Relaxed surfaces of Fe2B (I4/mcm)

Miller indices refer to the conventional cell with roughly a = 5.1 Å, c = 4.2 Å. A slab's termination, or an adsorbate's site, needn't be the most stable one. Unless it was free, the lattice is the bulk crystal's, which may come from another functional.

A (211) slab (10 B and 20 Fe atoms, net moment 42 μB), relaxed in RPBE:
30
Lattice="4.1894 0 0 -0.92 6.5869 0 0 0 23.1894" pbc="T T F"
B 1.687 4.294 7.247
Fe 0.527 0.869 7.293
Fe -0.436 4.727 7.473
Fe 2.721 2.451 7.641
B 0.659 2.949 7.786
Fe 1.692 6.264 7.888
B 3.57 1.115 9.141
Fe 1.614 4.267 9.334
Fe 1.489 1.564 9.524
Fe -0.431 5.897 9.579
Fe 3.701 3.192 9.852
B 1.669 6.324 10.047
B 0.5 4.653 11.156
Fe 3.616 1.183 11.286
Fe 1.57 2.829 11.599
Fe 2.62 5.057 11.59
Fe 1.494 0.116 11.904
B 3.689 3.233 12.034
B 2.52 1.561 13.143
Fe 0.489 4.693 13.337
Fe 0.431 1.989 13.61
Fe 2.7 6.322 13.665
Fe 2.576 3.618 13.855
B 1.539 0.184 14.049
Fe 2.498 1.622 15.301
B -0.659 4.937 15.403
Fe 1.469 5.435 15.549
Fe 0.436 3.159 15.716
Fe 0.393 0.429 15.896
B 2.502 3.592 15.942

A (211) slab with H added as an adsorbate (20 B, 40 Fe and 1 H atoms, net moment 83.5 μB), relaxed in RPBE with the first 32 atoms held:
61
Lattice="3.2694 6.5869 0 -5.1094 6.5869 0 0 0 23.1894" pbc="T T F"
B -2.502 4.294 5.997
B 1.687 4.294 5.997
Fe -4.582 7.456 6.043
Fe -0.393 7.456 6.043
Fe -0.436 4.727 6.223
Fe -1.356 11.314 6.223
Fe -1.469 2.451 6.391
Fe -2.389 9.038 6.391
B 0.659 2.949 6.536
B -0.261 9.536 6.536
Fe -2.498 6.264 6.638
Fe 1.692 6.264 6.638
B -0.619 1.115 7.891
B -1.539 7.702 7.891
Fe -2.576 4.267 8.084
Fe 1.614 4.267 8.084
Fe -0.431 5.897 8.329
Fe -3.62 8.151 8.274
Fe 0.569 8.151 8.274
Fe -1.351 12.484 8.329
Fe -0.489 3.192 8.602
Fe -1.409 9.779 8.602
B -2.52 6.324 8.797
B 1.669 6.324 8.797
B 0.5 4.653 9.906
B -0.42 11.24 9.906
Fe -0.574 1.183 10.036
Fe -1.494 7.769 10.036
Fe -1.57 5.057 10.34
Fe -3.54 9.416 10.349
Fe 0.65 9.416 10.349
Fe -2.49 11.644 10.34
Fe -3.614 6.704 10.656
Fe 0.576 6.705 10.656
B -0.501 3.235 10.784
B -1.423 9.817 10.784
B -2.587 8.151 11.897
B 1.598 8.152 11.912
Fe 0.485 4.693 12.093
Fe -0.432 11.279 12.084
Fe 0.431 1.988 12.359
Fe -1.49 6.319 12.414
Fe 2.697 6.316 12.393
Fe -0.489 8.576 12.358
Fe -1.614 3.61 12.61
Fe -2.54 10.209 12.605
B -3.577 6.773 12.811
B 0.617 6.768 12.792
B -0.651 4.943 14.143
Fe -2.609 8.206 14.062
Fe 1.584 8.189 14.069
B -1.57 11.525 14.134
Fe -2.715 5.441 14.301
Fe 1.483 5.462 14.325
Fe 0.448 3.18 14.452
Fe -0.484 9.753 14.455
Fe -4.718 7.004 14.637
Fe -0.54 7.028 14.644
B -1.682 3.592 14.676
B -2.603 10.184 14.688
H 1.917 7.003 15.289

A (211) slab with H added as an adsorbate (20 B, 40 Fe and 1 H atoms, net moment 83.6 μB), relaxed in RPBE with the first 32 atoms held:
61
Lattice="3.2694 6.5869 0 -5.1094 6.5869 0 0 0 23.1894" pbc="T T F"
B -2.502 4.294 5.997
B 1.687 4.294 5.997
Fe -4.582 7.456 6.043
Fe -0.393 7.456 6.043
Fe -0.436 4.727 6.223
Fe -1.356 11.314 6.223
Fe -1.469 2.451 6.391
Fe -2.389 9.038 6.391
B 0.659 2.949 6.536
B -0.261 9.536 6.536
Fe -2.498 6.264 6.638
Fe 1.692 6.264 6.638
B -0.619 1.115 7.891
B -1.539 7.702 7.891
Fe -2.576 4.267 8.084
Fe 1.614 4.267 8.084
Fe -0.431 5.897 8.329
Fe -3.62 8.151 8.274
Fe 0.569 8.151 8.274
Fe -1.351 12.484 8.329
Fe -0.489 3.192 8.602
Fe -1.409 9.779 8.602
B -2.52 6.324 8.797
B 1.669 6.324 8.797
B 0.5 4.653 9.906
B -0.42 11.24 9.906
Fe -0.574 1.183 10.036
Fe -1.494 7.769 10.036
Fe -1.57 5.057 10.34
Fe -3.54 9.416 10.349
Fe 0.65 9.416 10.349
Fe -2.49 11.644 10.34
Fe -3.613 6.704 10.649
Fe 0.575 6.704 10.656
B -0.502 3.232 10.782
B -1.421 9.821 10.784
B 1.6 8.148 11.898
B -2.589 8.15 11.909
Fe 0.488 4.693 12.084
Fe -0.434 11.277 12.092
Fe 0.428 1.989 12.355
Fe -1.488 6.315 12.405
Fe 2.703 6.319 12.42
Fe -0.49 8.573 12.362
Fe -1.617 3.618 12.606
Fe -2.535 10.193 12.61
B -3.57 6.769 12.77
B 0.619 6.771 12.806
B -0.66 4.947 14.142
Fe -2.614 8.187 14.07
Fe 1.583 8.207 14.064
B -1.582 11.519 14.14
Fe 1.472 5.441 14.301
Fe -2.72 5.458 14.323
Fe 0.424 3.174 14.45
Fe -0.476 9.756 14.459
Fe -4.703 7.006 14.636
B -1.691 3.604 14.689
Fe -0.524 7.021 14.652
B -2.61 10.172 14.677
H -2.937 7 15.324

A (211) slab with Cl added as an adsorbate (20 B, 1 Cl and 40 Fe atoms, net moment 83.9 μB), relaxed in RPBE with the first 32 atoms held:
61
Lattice="3.2694 6.5869 0 -5.1094 6.5869 0 0 0 23.1894" pbc="T T F"
B -2.502 4.294 5.997
B 1.687 4.294 5.997
Fe -4.582 7.456 6.043
Fe -0.393 7.456 6.043
Fe -0.436 4.727 6.223
Fe -1.356 11.314 6.223
Fe -1.469 2.451 6.391
Fe -2.389 9.038 6.391
B 0.659 2.949 6.536
B -0.261 9.536 6.536
Fe -2.498 6.264 6.638
Fe 1.692 6.264 6.638
B -0.619 1.115 7.891
B -1.539 7.702 7.891
Fe -2.576 4.267 8.084
Fe 1.614 4.267 8.084
Fe -0.431 5.897 8.329
Fe -3.62 8.151 8.274
Fe 0.569 8.151 8.274
Fe -1.351 12.484 8.329
Fe -0.489 3.192 8.602
Fe -1.409 9.779 8.602
B -2.52 6.324 8.797
B 1.669 6.324 8.797
B 0.5 4.653 9.906
B -0.42 11.24 9.906
Fe -0.574 1.183 10.036
Fe -1.494 7.769 10.036
Fe -1.57 5.057 10.34
Fe -3.54 9.416 10.349
Fe 0.65 9.416 10.349
Fe -2.49 11.644 10.34
Fe -3.614 6.704 10.657
Fe 0.576 6.706 10.66
B -0.498 3.236 10.78
B -1.421 9.815 10.784
B 1.597 8.143 11.919
B -2.589 8.151 11.899
Fe 0.485 4.692 12.081
Fe -0.43 11.28 12.075
Fe 0.432 1.983 12.357
Fe -1.492 6.324 12.415
Fe 2.693 6.313 12.41
Fe -0.488 8.566 12.361
Fe -1.617 3.601 12.603
Fe -2.538 10.205 12.6
B -3.587 6.771 12.819
B 0.613 6.758 12.804
B -0.661 4.958 14.071
Fe -2.6 8.2 14.065
Fe 1.591 8.218 14.077
B -1.563 11.523 14.102
Fe 1.477 5.413 14.325
Fe -2.719 5.456 14.299
Fe 0.449 3.193 14.426
Fe -0.491 9.776 14.416
B -1.693 3.638 14.654
Fe -4.705 7.008 14.68
Fe -0.53 7.012 14.693
B -2.582 10.167 14.682
Cl 1.603 6.997 16.194
